Relaxed surfaces of CoMoN2 (P63/mmc)

Miller indices refer to the conventional cell with roughly a = 2.9 Å, c = 10.7 Å. A slab's termination, or an adsorbate's site, needn't be the most stable one. Unless it was free, the lattice is the bulk crystal's, which may come from another functional.

A (10-12) slab (24 Co, 24 Mo and 48 N atoms, net moment 0.3 μB), relaxed in r2SCAN:
96
Lattice="5.7828 0 0 0 11.6855 0 0 0 28.1371" pbc="T T F"
N 1.431 9.876 7.144
Co 4.326 6.54 7.396
Co 2.502 11.357 7.571
N 1.385 3.754 7.756
N 4.267 4.423 7.859
Mo 2.949 8.855 7.942
Mo 5.733 8.892 7.933
N 4.3 10.271 7.879
Co 2.584 4.997 8.155
N 3.013 1.4 8.262
Co 0.191 4.94 8.28
Co 4.577 0.455 8.465
N 5.775 6.858 8.536
N 2.918 6.843 8.583
Mo 1.285 2.349 9.08
Mo 4.08 2.942 9.054
N 0.422 0.554 9.177
Co 1.27 10.621 9.699
N 0.077 8.983 9.875
N 2.825 8.967 9.888
Mo 1.461 7.391 9.955
Mo 4.35 7.506 10.039
N 5.553 2.858 10.439
N 2.651 2.886 10.49
N 1.513 5.661 11.024
N 4.417 5.69 10.986
Mo 5.599 0.964 11.303
Mo 2.713 0.995 11.362
Co 1.218 3.809 11.596
Co 4.141 3.857 11.614
N 1.3 11.183 11.56
N 4.139 11.218 11.567
Co 2.769 9.645 11.761
Co 5.528 9.629 11.752
N 1.531 7.939 12.023
N 4.416 7.962 12.089
Mo 0.081 6.443 12.259
Mo 2.974 6.439 12.26
N 1.235 1.804 12.61
N 4.158 1.832 12.612
N 0.146 4.547 13.223
N 3.051 4.551 13.224
Mo 1.252 11.637 13.601
Mo 4.149 11.66 13.603
N 2.705 10.133 13.805
N 5.583 10.137 13.797
Co 5.761 2.648 14.044
Co 1.388 8.523 13.997
Co 2.87 2.645 14.062
Co 4.295 8.509 14.086
N 0.147 6.868 14.316
N 3.023 6.871 14.321
Mo 1.589 5.341 14.504
Mo 4.477 5.364 14.51
N 2.676 0.778 14.883
N 5.578 0.78 14.89
N 1.644 3.486 15.511
N 4.506 3.501 15.502
Mo 2.731 10.585 15.862
Mo 5.623 10.579 15.858
N 1.285 9.052 16.025
N 4.169 9.089 16.095
Co 2.737 7.449 16.275
Co 0.028 7.395 16.351
Co 1.629 1.466 16.507
Co 4.484 1.52 16.532
N 1.598 5.788 16.537
N 4.537 5.791 16.532
Mo 0.183 4.325 16.749
Mo 3.058 4.35 16.81
N 1.283 11.33 17.134
N 4.18 11.367 17.102
N 0.114 2.472 17.677
N 3.024 2.479 17.723
Mo 1.308 9.502 18.073
N 2.849 8.032 18.231
N 5.567 8.055 18.216
Mo 4.198 9.64 18.168
Co 4.218 6.509 18.263
Mo 1.517 2.356 19.092
Mo 4.503 3.088 19.086
N 3.66 4.893 19.086
N 5.693 10.177 19.522
N 2.763 10.108 19.611
Co 1.902 4.922 19.687
Co 5.491 0.395 19.857
N 0.46 3.861 19.927
Co 3.103 0.269 20.022
N 1.294 6.724 20.223
Mo 2.741 8.089 20.176
Mo 5.727 8.141 20.177
N 1.398 0.842 20.291
N 4.249 1.606 20.269
Co 5.232 5.518 20.349
Co 1.31 10.435 20.727
N 4.238 7.12 20.949

A (10-12) slab (24 Co, 24 Mo and 48 N atoms, net moment 0.1 μB), relaxed in r2SCAN with the first 32 atoms held:
96
Lattice="5.7828 0 0 0 11.6855 0 0 0 27.5714" pbc="T T F"
N 2.888 2.837 11.809
N 5.779 2.837 11.809
N 1.449 5.639 12.196
N 4.341 5.639 12.196
Mo 0.002 0.957 12.762
Mo 2.893 0.957 12.762
N 1.449 11.119 12.963
N 4.341 11.119 12.963
Co 1.438 3.703 13.132
Co 4.33 3.703 13.132
Co 0.007 9.546 13.132
Co 2.899 9.546 13.132
N 1.449 7.974 13.302
N 4.341 7.974 13.302
Mo 0.002 6.45 13.503
Mo 2.893 6.45 13.503
N 1.449 1.768 14.069
N 4.341 1.768 14.069
N 2.888 4.569 14.456
N 5.779 4.569 14.456
Mo 1.444 11.573 15.022
Mo 4.335 11.573 15.022
N 2.888 10.049 15.223
N 5.779 10.049 15.223
Co 0.007 2.634 15.392
Co 2.899 2.634 15.392
Co 1.438 8.477 15.392
Co 4.33 8.477 15.392
N 2.888 6.904 15.561
N 5.779 6.904 15.561
Mo 1.444 5.38 15.762
Mo 4.335 5.38 15.762
N 2.86 4.3 6.731
N 5.76 4.525 6.94
Co 4.197 5.446 7.085
Co 1.535 5.462 7.084
N 4.367 7.335 7.43
N 1.378 7.355 7.42
Co 1.508 11.367 8.15
Co 4.304 11.374 8.128
N 0.016 10.138 8.21
N 2.909 10.061 8.188
Mo 0.006 3.181 8.308
Mo 2.899 3.197 8.313
N 1.46 1.695 8.374
N 4.343 1.695 8.372
Mo 2.885 8.032 8.389
Mo 5.772 8.168 8.451
N 1.442 3.882 9.637
N 4.337 3.879 9.64
N 2.879 6.873 9.942
N 5.773 6.884 9.957
Co 0.001 10.504 10.084
Co 2.895 10.466 10.063
Mo 1.451 1.998 10.52
Mo 4.339 1.996 10.521
Co 2.882 4.924 10.647
Co 5.771 4.934 10.634
N 2.899 0.54 10.759
N 0.008 0.56 10.758
Mo 1.427 7.605 11.235
Mo 4.325 7.604 11.233
N 2.85 9.066 11.248
N 5.748 9.067 11.23
N 2.878 0.674 16.353
N 5.77 0.674 16.353
N 1.467 3.502 16.752
N 4.359 3.502 16.752
Mo 2.889 10.478 17.315
Mo 5.78 10.478 17.315
N 1.446 9 17.374
N 4.337 9.001 17.374
Co 1.366 1.671 17.541
Co 4.257 1.671 17.542
N 1.461 5.813 17.761
N 4.353 5.813 17.761
Mo 0.022 4.327 18.029
Mo 2.913 4.327 18.029
Co 0.018 6.874 18.624
Co 2.91 6.873 18.624
N 1.435 11.059 18.846
N 4.326 11.059 18.846
N 0.023 2.487 19.205
N 2.915 2.487 19.205
Mo 1.439 9.014 19.32
Mo 4.33 9.014 19.32
Co 2.86 0.591 19.359
Co 5.752 0.592 19.359
N 0.033 4.927 20.112
N 2.925 4.927 20.111
Mo 1.476 3.471 20.317
Mo 4.368 3.471 20.317
N 0.002 7.828 20.26
N 2.893 7.827 20.26
Co 1.442 6.349 20.605
Co 4.334 6.349 20.605

A (0001) slab (16 Co, 16 Mo and 32 N atoms), relaxed in r2SCAN:
64
Lattice="4.9998 0 0 0 5.7828 0 0 0 35.7036" pbc="T T F"
Co 2.599 1.432 7.652
Co 2.599 4.323 7.652
N 1.712 2.871 8.607
N 1.712 5.763 8.607
N 4.154 1.43 8.726
N 4.154 4.321 8.726
Mo 0.829 1.446 9.87
Mo 0.829 4.337 9.87
Mo 3.355 2.881 9.976
Mo 3.355 5.773 9.976
N 1.65 2.884 11.2
N 1.65 5.775 11.2
N 4.199 1.438 11.255
N 4.199 4.329 11.255
Co 0.014 0.004 12.568
Co 2.487 1.434 12.566
Co 0.014 2.895 12.568
Co 2.487 4.326 12.566
N 0.829 1.449 13.924
N 3.321 2.887 13.92
N 0.829 4.34 13.924
N 3.321 5.778 13.92
Mo 1.66 0.001 15.214
Mo 4.158 1.443 15.21
Mo 1.66 2.892 15.214
Mo 4.158 4.334 15.21
N 0.824 1.449 16.504
N 3.326 2.886 16.502
N 0.824 4.34 16.504
N 3.326 5.778 16.502
Co 0 0.007 17.851
Co 2.5 1.438 17.853
Co 0 2.899 17.851
Co 2.5 4.33 17.853
N 4.174 1.451 19.202
N 1.676 2.888 19.2
N 4.174 4.342 19.202
N 1.676 5.78 19.2
Mo 3.341 0.003 20.494
Mo 0.84 1.445 20.49
Mo 3.341 2.894 20.494
Mo 0.84 4.336 20.49
N 4.178 1.45 21.784
N 1.671 2.888 21.78
N 4.178 4.342 21.784
N 1.671 5.78 21.78
Co 0.013 0.012 23.138
Co 2.486 1.442 23.135
Co 0.013 2.903 23.138
Co 2.486 4.333 23.135
N 3.301 0.008 24.449
N 3.301 2.899 24.449
N 0.85 1.453 24.504
N 0.85 4.345 24.504
Mo 4.145 1.456 25.727
Mo 4.145 4.347 25.727
Mo 1.671 0 25.834
Mo 1.671 2.891 25.834
N 3.346 0.016 26.977
N 3.346 2.907 26.977
N 0.788 1.466 27.097
N 0.788 4.357 27.097
Co 4.901 0.014 28.052
Co 4.901 2.905 28.052

A (10-14) slab (24 Co, 24 Mo and 48 N atoms), relaxed in r2SCAN with the first 44 atoms held:
96
Lattice="5.7828 0 0 0 14.5446 0 0 0 27.8642" pbc="T T F"
N 1.449 3.423 11.497
N 4.341 3.423 11.497
N 2.888 14.373 11.537
N 5.779 14.373 11.537
Mo 1.444 1.34 11.819
Mo 4.335 1.34 11.819
Mo 0.002 8.049 12.414
Mo 2.893 8.049 12.414
N 2.888 5.965 12.736
N 5.779 5.965 12.736
N 1.449 9.56 12.697
N 4.341 9.56 12.697
Co 0.007 3.835 13.024
Co 2.899 3.835 13.024
Co 0.007 11.107 13.024
Co 2.899 11.107 13.024
N 2.888 1.704 13.313
N 5.779 1.704 13.313
N 1.449 12.654 13.352
N 4.341 12.654 13.352
Mo 0.002 14.166 13.635
Mo 2.893 14.166 13.635
Mo 1.444 6.33 14.23
Mo 4.335 6.33 14.23
N 2.888 7.841 14.512
N 5.779 7.841 14.512
N 1.449 4.247 14.551
N 4.341 4.247 14.551
Co 1.438 2.116 14.84
Co 4.33 2.116 14.84
Co 1.438 9.388 14.84
Co 4.33 9.388 14.84
N 1.449 14.53 15.128
N 4.341 14.53 15.128
N 2.888 10.936 15.168
N 5.779 10.936 15.168
Mo 1.444 12.447 15.45
Mo 4.335 12.447 15.45
Mo 0.002 4.611 16.045
Mo 2.893 4.611 16.045
N 1.449 6.122 16.327
N 4.341 6.122 16.327
N 2.888 2.528 16.367
N 5.779 2.528 16.367
N 1.445 11.196 6.856
N 4.336 11.193 6.856
Mo 2.889 11.443 7.938
Mo 5.781 11.444 7.938
N 2.872 13.358 8.396
N 5.764 13.359 8.396
Co 1.435 14.524 8.774
Co 4.325 14.525 8.772
N 2.887 9.881 9.168
N 5.779 9.882 9.168
N 1.449 1.684 9.669
N 4.34 1.684 9.669
Co 2.888 8.043 9.77
Co 5.78 8.044 9.769
Mo 2.887 3.034 10.091
Mo 5.779 3.033 10.091
Co 2.858 13.018 10.258
Co 5.749 13.018 10.257
Mo 1.437 10.183 10.614
Mo 4.328 10.182 10.614
N 1.454 7.413 10.878
N 4.346 7.414 10.877
Co 1.324 5.491 11.206
Co 4.215 5.491 11.206
N 2.88 11.463 11.161
N 5.771 11.463 11.161
Co 0.122 0.46 16.658
Co 3.014 0.46 16.658
N 1.458 9.032 16.703
N 4.349 9.032 16.703
N 2.882 13.081 16.987
N 5.774 13.082 16.987
Mo 0.009 10.313 17.25
Mo 2.9 10.313 17.25
Co 1.479 7.477 17.607
Co 4.37 7.478 17.607
Mo 1.45 2.917 17.774
Mo 4.341 2.917 17.773
Co 1.448 12.451 18.096
Co 4.34 12.452 18.095
N 2.888 4.267 18.195
N 5.78 4.267 18.195
N 1.449 10.613 18.697
N 4.341 10.614 18.697
Co 0.011 5.971 19.09
Co 2.903 5.971 19.092
N 1.464 7.136 19.468
N 4.356 7.137 19.468
Mo 1.448 9.051 19.926
Mo 4.339 9.053 19.926
N 0.001 9.299 21.008
N 2.893 9.302 21.008

A (11-24) slab (24 Co, 24 Mo and 48 N atoms, net moment 0.4 μB), relaxed in r2SCAN with the first 44 atoms held:
96
Lattice="4.9998 0 0 0 12.0413 0 0 0 29.8311" pbc="T T F"
Co 2.5 2.079 11.739
Mo 1.66 5.094 11.747
Co 2.5 8.1 11.739
Mo 3.34 11.115 11.747
N 4.174 0.901 12.396
N 3.326 3.959 12.362
N 0.826 6.922 12.396
N 1.674 9.979 12.362
Co 0 2.781 13.02
Mo 4.16 5.787 13.012
Co 0 8.801 13.02
Mo 0.84 11.807 13.012
N 0.826 4.657 13.637
N 4.174 10.677 13.637
N 1.674 1.592 13.658
N 3.326 7.613 13.658
Mo 3.34 0.462 14.283
Co 2.5 3.468 14.275
Mo 1.66 6.483 14.283
Co 2.5 9.489 14.275
N 4.174 2.29 14.933
N 3.326 5.347 14.898
N 0.826 8.311 14.933
N 1.674 11.368 14.898
Mo 0.84 1.155 15.548
Mo 4.16 7.175 15.548
Co 0 4.169 15.556
Co 0 10.19 15.556
N 4.174 0.024 16.173
N 1.674 2.981 16.194
N 0.826 6.045 16.173
N 3.326 9.001 16.194
Mo 3.34 1.851 16.819
Co 2.5 4.857 16.811
Mo 1.66 7.871 16.819
Co 2.5 10.877 16.811
N 1.674 0.715 17.435
N 3.326 6.736 17.435
N 4.174 3.679 17.469
N 0.826 9.699 17.469
Mo 0.84 2.543 18.084
Co 0 5.558 18.092
Mo 4.16 8.564 18.084
Co 0 11.579 18.092
N 3.71 1.027 7.307
N 1.278 7.044 7.307
Co 0.252 5.54 7.932
Co 4.739 11.565 7.932
Co 2.095 0.364 8.069
Co 2.894 6.387 8.074
Mo 4.305 2.534 8.169
Mo 0.686 8.552 8.169
N 3.53 4.592 8.396
N 1.463 10.611 8.397
N 1.099 2.002 8.545
N 3.893 8.026 8.548
Mo 1.785 3.74 9.268
Mo 3.212 9.768 9.266
N 3.455 2.512 9.923
N 0.85 5.5 9.888
N 1.539 8.53 9.919
N 4.153 11.522 9.889
Co 0.115 1.28 10.359
Co 4.902 7.29 10.355
Mo 4.235 4.391 10.488
Mo 0.76 10.409 10.488
N 0.884 3.26 11.105
N 4.119 9.284 11.11
N 1.633 0.18 11.156
N 3.364 6.202 11.151
N 4.133 1.437 18.675
N 1.619 4.374 18.721
N 0.864 7.456 18.68
N 3.384 10.398 18.727
Mo 3.26 3.249 19.343
Mo 1.735 9.267 19.343
Co 2.615 0.336 19.472
Co 2.402 6.368 19.476
N 1.653 2.136 19.942
N 4.038 5.128 19.912
N 3.35 8.157 19.943
N 0.955 11.146 19.908
Mo 0.713 3.89 20.565
Mo 4.285 9.918 20.564
N 1.393 5.632 21.283
N 3.598 11.656 21.286
N 3.962 3.047 21.434
N 1.03 9.066 21.435
Mo 3.185 5.105 21.662
Mo 1.805 11.124 21.662
Co 4.595 1.253 21.762
Co 0.394 7.271 21.757
Co 2.24 2.093 21.899
Co 2.752 8.118 21.899
N 1.211 0.59 22.524
N 3.778 6.614 22.524
